Relaxed surfaces of WN4Si2 (P-6m2)

Miller indices refer to the conventional cell with roughly a = 2.9 Å, c = 40.9 Å. A slab's termination, or an adsorbate's site, needn't be the most stable one. Unless it was free, the lattice is the bulk crystal's, which may come from another functional.

A (0001) slab (16 N, 8 Si and 4 W atoms), relaxed in r2SCAN with the first 20 atoms held:
28
Lattice="2.8967 0 0 -1.4483 2.5086 0 0 0 52.3381" pbc="T T F"
N 0 1.672 12.098
Si 0 1.672 13.834
N 1.448 0.836 14.325
N 0 0 17.584
Si 1.448 0.836 18.075
N 1.448 0.836 19.81
W 0 1.672 21.061
N 1.448 0.836 22.312
Si 1.448 0.836 24.047
N 0 0 24.539
N 0 1.672 27.799
Si 0 0 28.29
N 0 0 30.025
W 1.448 0.836 31.276
N 0 0 32.527
Si 0 0 34.263
N 0 1.672 34.753
N 0 0 38.014
Si 1.448 0.836 38.505
N 1.448 0.836 40.24
N 1.448 0.836 7.369
Si 0 1.672 7.861
N 0 1.672 9.596
W 0 0 10.847
W 0 1.672 41.491
N 1.448 0.836 42.742
Si 1.448 0.836 44.477
N 0 0 44.969

A (0001) slab (32 N, 16 Si and 8 W atoms), relaxed in r2SCAN:
56
Lattice="2.8967 0 0 0 5.0172 0 0 0 55.5973" pbc="T T F"
W 0 0.173 7.676
N 0 1.593 8.657
N 1.448 4.193 8.652
Si 0 1.674 10.405
Si 1.448 4.168 10.382
N 1.448 0.834 10.9
N 0 3.341 10.887
N 1.448 2.504 14.122
N 0 5.013 14.122
Si 1.448 0.832 14.611
Si 0 3.34 14.611
N 1.448 0.832 16.347
N 0 3.34 16.347
W 0 1.668 17.598
W 1.448 4.176 17.598
N 1.448 0.832 18.848
N 0 3.34 18.848
Si 1.448 0.832 20.583
Si 0 3.34 20.583
N 1.448 2.504 21.075
N 0 5.013 21.075
N 0 1.663 24.323
N 1.448 4.171 24.323
Si 1.448 2.499 24.812
Si 0 5.008 24.812
N 1.448 2.499 26.548
N 0 5.008 26.548
W 1.448 0.827 27.799
W 0 3.335 27.799
N 1.448 2.499 29.049
N 0 5.008 29.049
Si 1.448 2.499 30.785
Si 0 5.008 30.785
N 0 1.663 31.275
N 1.448 4.171 31.275
N 1.448 2.504 34.522
N 0 5.013 34.522
Si 1.448 0.832 35.014
Si 0 3.34 35.014
N 1.448 0.832 36.749
N 0 3.34 36.749
W 0 1.668 38
W 1.448 4.176 38
N 1.448 0.832 39.25
N 0 3.34 39.25
Si 1.448 0.832 40.987
Si 0 3.34 40.986
N 1.448 2.504 41.475
N 0 5.013 41.476
N 1.448 0.832 44.711
N 0 3.342 44.697
Si 0 1.659 45.215
Si 1.448 4.182 45.192
N 0 1.684 46.945
N 1.448 4.101 46.94
W 1.448 2.681 47.921

A (1 0 -1 11) slab (80 N, 40 Si and 20 W atoms), relaxed in r2SCAN with the first 73 atoms held:
140
Lattice="2.8967 0 0 1.4483 49.3029 0 0 0 28.5782" pbc="T T F"
N 1.448 8.872 11.632
W 2.897 10.377 11.64
N 1.448 26.872 11.68
Si 2.897 1.579 11.752
N 1.448 24.091 11.82
Si 2.897 13.788 11.925
N 1.448 18.3 11.946
Si 1.448 30.916 12.394
N 2.897 20.614 12.499
W 1.448 22.118 12.506
N 2.897 38.612 12.547
Si 1.448 43.124 12.566
N 1.448 1.518 12.719
Si 2.897 6.03 12.74
N 2.897 35.831 12.686
Si 1.448 25.529 12.792
N 2.897 30.041 12.812
N 1.448 13.726 12.893
N 2.897 48.039 12.859
N 1.448 10.946 13.033
N 2.897 42.249 12.985
N 1.448 5.156 13.158
N 1.448 32.354 13.365
W 2.897 33.858 13.372
N 1.448 44.562 13.538
W 2.897 46.067 13.545
Si 1.448 17.772 13.607
N 2.897 7.468 13.711
W 1.448 8.973 13.718
Si 2.897 37.269 13.657
Si 1.448 0.175 13.83
N 2.897 25.468 13.759
N 2.897 22.687 13.899
Si 1.448 12.384 14.004
N 2.897 16.896 14.025
Si 2.897 29.512 14.472
N 1.448 19.21 14.578
W 2.897 20.714 14.585
N 1.448 37.208 14.625
Si 2.897 41.72 14.645
N 2.897 0.114 14.798
Si 1.448 4.626 14.819
N 1.448 34.427 14.765
Si 2.897 24.125 14.871
N 1.448 28.637 14.89
N 1.448 46.635 14.938
N 2.897 12.322 14.972
N 2.897 9.542 15.112
N 1.448 40.845 15.064
N 2.897 3.752 15.237
N 2.897 30.95 15.444
W 1.448 32.454 15.451
N 2.897 43.158 15.617
W 1.448 44.663 15.624
Si 2.897 16.367 15.685
Si 1.448 35.865 15.736
N 1.448 6.064 15.79
W 2.897 7.569 15.797
N 1.448 24.064 15.838
Si 1.448 48.073 15.909
N 1.448 21.283 15.978
Si 2.897 10.98 16.083
N 1.448 15.492 16.103
Si 1.448 28.108 16.551
N 2.897 17.806 16.657
W 1.448 19.31 16.664
N 2.897 35.804 16.704
Si 1.448 40.316 16.724
N 2.897 33.023 16.844
Si 2.897 3.222 16.898
Si 1.448 22.721 16.949
N 2.897 48.012 16.877
N 2.897 27.233 16.969
Si 2.897 21.953 7.247
N 1.448 21.096 7.814
Si 1.448 33.699 8.105
N 2.897 23.469 8.206
Si 1.448 45.87 8.265
Si 2.897 8.778 8.444
W 1.448 24.909 8.378
N 2.897 32.841 8.673
N 2.897 45.018 8.841
N 1.448 7.922 9.015
N 1.448 35.211 9.073
W 2.897 36.65 9.243
N 1.448 47.377 9.24
N 2.897 10.277 9.429
W 2.897 48.816 9.395
Si 1.448 20.58 9.454
W 1.448 11.715 9.572
N 2.897 25.62 9.641
N 2.897 19.72 9.888
Si 2.897 32.326 10.312
N 1.448 22.05 10.411
W 2.897 23.546 10.414
N 1.448 37.359 10.507
Si 2.897 44.515 10.482
N 2.897 0.216 10.665
Si 1.448 7.418 10.655
Si 2.897 27.065 10.695
N 1.448 31.468 10.748
N 2.897 12.426 10.838
N 1.448 43.663 10.919
N 2.897 6.563 11.091
N 2.897 33.79 11.277
W 1.448 35.286 11.28
Si 2.897 19.164 11.535
N 2.897 45.978 11.451
W 1.448 47.469 11.451
Si 1.448 38.802 11.562
N 1.448 10.886 17.009
N 2.897 45.189 17.006
N 2.897 39.55 17.054
N 1.448 2.454 17.222
N 1.448 8.089 17.179
N 1.448 29.616 17.455
N 1.448 41.834 17.635
W 2.897 31.004 17.657
N 2.897 4.739 17.81
W 2.897 43.204 17.843
N 2.897 19.964 17.891
N 2.897 22.666 17.855
Si 2.897 34.499 17.868
W 1.448 6.108 18.017
Si 2.897 46.687 18.026
Si 1.448 9.583 18.188
N 1.448 34.433 18.759
N 1.448 31.68 18.863
N 1.448 46.627 18.915
Si 2.897 21.321 19.049
N 2.897 9.54 19.076
N 1.448 43.889 19.05
N 2.897 6.798 19.223
N 1.448 21.262 19.871
Si 1.448 33.088 19.971
Si 1.448 45.3 20.15
Si 2.897 8.212 20.318
N 2.897 33.059 20.787
N 2.897 45.283 20.965
N 1.448 8.204 21.132

A (10-16) slab (80 N, 40 Si and 20 W atoms), relaxed in r2SCAN with the first 53 atoms held:
140
Lattice="2.8967 0 0 0 43.5416 0 0 0 26.4947" pbc="T T F"
Si 1.448 42.586 11.108
N 1.448 13.883 11.228
N 0 16.261 11.213
W 0 6.693 11.253
N 0 21.276 11.278
W 1.448 28.465 11.253
Si 0 36.114 11.398
N 0 2.853 11.62
N 1.448 5.231 11.605
N 1.448 24.624 11.621
N 0 27.003 11.606
W 1.448 39.206 11.645
N 1.448 10.246 11.67
N 0 32.017 11.671
N 1.448 35.365 12.013
N 0 37.743 11.998
N 0 18.609 12.078
N 0 42.758 12.063
N 1.448 7.578 12.47
N 0 29.35 12.47
Si 0 20.237 12.678
N 0 40.091 12.863
Si 1.448 13.765 12.967
Si 1.448 9.207 13.07
Si 0 30.979 13.07
W 0 16.857 13.215
Si 0 2.735 13.359
Si 1.448 24.507 13.36
Si 0 41.719 13.462
W 1.448 5.826 13.607
N 0 13.016 13.582
N 1.448 15.394 13.567
N 1.448 20.409 13.632
W 0 27.598 13.607
Si 1.448 35.247 13.752
N 1.448 1.986 13.974
N 0 4.363 13.959
N 0 9.378 14.024
N 0 23.757 13.974
N 1.448 26.135 13.959
N 1.448 31.15 14.025
W 0 38.339 13.999
N 1.448 17.742 14.432
N 0 34.497 14.367
N 1.448 36.876 14.352
N 1.448 41.891 14.417
N 0 6.711 14.824
N 1.448 28.483 14.824
Si 1.448 19.37 15.032
N 1.448 39.223 15.216
Si 0 12.898 15.321
Si 0 8.339 15.424
Si 1.448 30.111 15.424
N 0 19.972 7.131
N 1.448 8.949 7.523
N 0 30.719 7.526
N 0 41.434 7.896
Si 0 21.339 8.037
Si 1.448 15.522 8.13
Si 1.448 10.315 8.429
Si 0 32.087 8.429
Si 0 4.501 8.525
W 0 18.694 8.529
Si 1.448 26.268 8.529
N 1.448 17.205 8.719
N 1.448 21.96 8.785
Si 0 42.806 8.792
W 1.448 7.671 8.924
N 0 14.786 8.884
W 0 29.441 8.924
Si 1.448 36.994 8.93
N 0 6.183 9.12
N 1.448 27.953 9.116
N 0 10.938 9.179
N 1.448 32.708 9.178
N 1.448 3.762 9.276
N 0 25.532 9.279
W 0 40.167 9.307
N 1.448 38.682 9.512
N 1.448 43.437 9.538
N 0 36.265 9.684
N 1.448 19.473 9.767
N 0 8.45 10.161
N 1.448 30.223 10.161
Si 1.448 21.106 10.358
N 1.448 40.952 10.54
Si 0 14.628 10.595
Si 0 10.079 10.748
Si 1.448 31.854 10.751
W 1.448 17.709 10.853
Si 1.448 3.598 10.987
Si 0 25.371 10.99
W 1.448 16.029 15.578
Si 1.448 1.762 15.716
Si 0 23.541 15.731
N 1.448 12.123 15.825
N 0 19.572 15.888
Si 1.448 40.86 15.853
W 0 4.944 15.951
N 0 14.517 16.009
W 1.448 26.735 15.963
Si 0 34.27 16.116
N 0 0.984 16.2
N 1.448 8.56 16.32
N 1.448 22.781 16.255
N 0 30.3 16.289
W 1.448 37.455 16.345
N 1.448 3.409 16.379
N 0 25.204 16.386
N 1.448 33.509 16.64
N 0 41.093 16.749
N 0 35.925 16.765
N 0 16.942 16.878
N 1.448 5.83 17.233
Si 1.448 11.153 17.288
N 0 27.627 17.264
Si 0 18.765 17.506
N 0 38.337 17.629
Si 0 43.536 17.665
Si 1.448 7.6 17.919
W 0 15.254 17.894
Si 1.448 22.049 17.883
Si 0 29.457 17.897
N 0 10.972 17.966
N 1.448 19.056 18.211
W 1.448 4.143 18.259
W 0 25.935 18.272
Si 1.448 32.785 18.264
Si 0 40.084 18.35
N 1.448 43.416 18.355
N 0 22.096 18.587
N 1.448 29.716 18.607
N 0 7.731 18.658
W 0 36.643 18.654
N 1.448 14.966 18.997
N 0 32.795 18.967
N 1.448 40.222 19.078
N 0 3.817 19.351
N 1.448 25.657 19.376
N 1.448 36.338 19.75

A (10-10) slab (80 N, 40 Si and 20 W atoms), relaxed in r2SCAN with the first 45 atoms held:
140
Lattice="2.8967 0 0 0 40.8573 0 0 0 28.1191" pbc="T T F"
W 0 0 12.387
N 0 6.737 12.387
N 0 13.691 12.387
Si 0 17.442 12.387
N 0 19.178 12.387
N 0 21.68 12.387
Si 0 23.415 12.387
N 0 27.166 12.387
N 0 34.121 12.387
N 1.448 1.251 13.223
Si 1.448 2.986 13.223
W 1.448 10.214 13.223
N 1.448 16.952 13.223
N 1.448 23.906 13.223
W 1.448 30.644 13.223
Si 1.448 37.871 13.223
N 1.448 39.606 13.223
N 0 3.477 14.06
Si 0 7.227 14.06
N 0 8.963 14.06
N 0 11.465 14.06
Si 0 13.2 14.06
W 0 20.429 14.06
Si 0 27.657 14.06
N 0 29.393 14.06
N 0 31.895 14.06
Si 0 33.63 14.06
N 0 37.38 14.06
W 1.448 0 14.896
N 1.448 6.737 14.896
N 1.448 13.691 14.896
Si 1.448 17.442 14.896
N 1.448 19.178 14.896
N 1.448 21.68 14.896
Si 1.448 23.415 14.896
N 1.448 27.166 14.896
N 1.448 34.121 14.896
N 0 1.251 15.732
Si 0 2.986 15.732
W 0 10.214 15.732
N 0 16.952 15.732
N 0 23.906 15.732
W 0 30.644 15.732
Si 0 37.871 15.732
N 0 39.606 15.732
W 0 0 7.399
N 1.448 1.296 8.053
Si 1.448 3.093 8.11
Si 1.448 37.764 8.11
N 1.448 39.561 8.053
W 1.448 10.216 8.239
W 1.448 30.641 8.239
N 0 8.919 8.89
N 0 11.511 8.894
N 0 29.346 8.894
N 0 31.938 8.89
Si 0 7.122 8.952
Si 0 13.307 8.951
Si 0 27.55 8.951
Si 0 33.735 8.952
N 0 3.477 9.061
W 0 20.429 9.086
N 0 37.38 9.061
N 1.448 19.136 9.742
N 1.448 21.722 9.742
W 1.448 0 9.843
Si 1.448 17.341 9.793
Si 1.448 23.516 9.793
N 1.448 6.739 9.899
N 1.448 13.694 9.9
N 1.448 27.163 9.9
N 1.448 34.118 9.899
N 0 1.234 10.686
Si 0 2.988 10.71
W 0 10.213 10.685
N 0 16.96 10.736
N 0 23.898 10.736
W 0 30.644 10.685
Si 0 37.869 10.71
N 0 39.623 10.686
N 1.448 3.45 11.547
N 1.448 8.974 11.528
N 1.448 11.454 11.528
W 1.448 20.429 11.537
N 1.448 29.404 11.528
N 1.448 31.883 11.528
N 1.448 37.407 11.547
Si 1.448 7.213 11.551
Si 1.448 13.214 11.552
Si 1.448 27.644 11.552
Si 1.448 33.644 11.551
N 1.448 3.465 16.499
N 1.448 37.393 16.499
Si 1.448 7.204 16.592
N 1.448 9.001 16.581
N 1.448 11.425 16.584
Si 1.448 13.219 16.597
W 1.448 20.429 16.569
Si 1.448 27.638 16.597
N 1.448 29.432 16.584
N 1.448 31.856 16.581
Si 1.448 33.653 16.592
N 0 6.745 17.355
N 0 13.684 17.36
Si 0 17.42 17.428
N 0 19.217 17.419
N 0 21.641 17.419
Si 0 23.438 17.428
N 0 27.173 17.36
N 0 34.112 17.355
W 0 0 17.548
N 1.448 1.257 18.153
N 1.448 16.96 18.191
N 1.448 23.897 18.191
N 1.448 39.6 18.153
Si 1.448 3.046 18.263
Si 1.448 37.811 18.263
W 1.448 10.213 18.402
W 1.448 30.645 18.402
N 0 3.503 18.947
N 0 37.354 18.947
N 0 8.953 18.994
N 0 11.473 19.001
N 0 29.385 19.001
N 0 31.904 18.994
Si 0 7.16 19.117
Si 0 13.26 19.132
Si 0 27.598 19.132
Si 0 33.697 19.117
W 0 20.429 19.238
N 1.448 6.733 19.808
N 1.448 13.716 19.809
N 1.448 19.167 19.831
N 1.448 21.69 19.831
N 1.448 27.141 19.809
N 1.448 34.124 19.808
Si 1.448 17.375 19.953
Si 1.448 23.482 19.953
N 0 16.95 20.645
N 0 23.908 20.645
